Relaxed crystal structures

K2SrCr2O8 (R-3m), relaxed in r2SCAN:
{"group": "R-3m", "cell": {"a": 5.641, "c": 21.055}, "sites": [["K", "6c", 0, 0, 0.1987], ["Sr", "3a", 0, 0, 0], ["Cr", "6c", 0, 0, 0.4011], ["O", "6c", 0, 0, 0.3238], ["O", "18h", 0.1591, 0.8409, 0.5735]]}

BaSr(O2)2 (I-42d), relaxed in r2SCAN:
{"group": "I-42d", "cell": {"a": 6.996, "c": 8.163}, "sites": [["Sr", "4a", 0, 0, 0], ["Ba", "4b", 0, 0, 0.5], ["O", "16e", 0.1783, 0.3025, 0.0446]]}

Cs2Sr(O2)2 (I-42d), relaxed in r2SCAN:
{"group": "I-42d", "cell": {"a": 8.783, "c": 7.434}, "sites": [["Sr", "4a", 0, 0, 0], ["Cs", "8d", 0.3732, 0.25, 0.125], ["O", "16e", 0.0554, 0.2847, 0.0323]]}

Cs4Sr(O2)3 (P-6m2), relaxed in r2SCAN:
{"group": "P-6m2", "cell": {"a": 8.768, "c": 4.65}, "sites": [["Sr", "1a", 0, 0, 0], ["Cs", "1d", "1/3", "2/3", 0.5], ["Cs", "3k", 0.8203, 0.1797, 0.5], ["O", "6n", 0.1489, 0.8511, 0.1625]]}

Rb2Sr(O2)2 (I-42d), relaxed in r2SCAN:
{"group": "I-42d", "cell": {"a": 8.791, "c": 6.881}, "sites": [["Sr", "4a", 0, 0, 0], ["Rb", "8d", 0.3558, 0.25, 0.125], ["O", "16e", 0.0524, 0.2826, 0.0234]]}
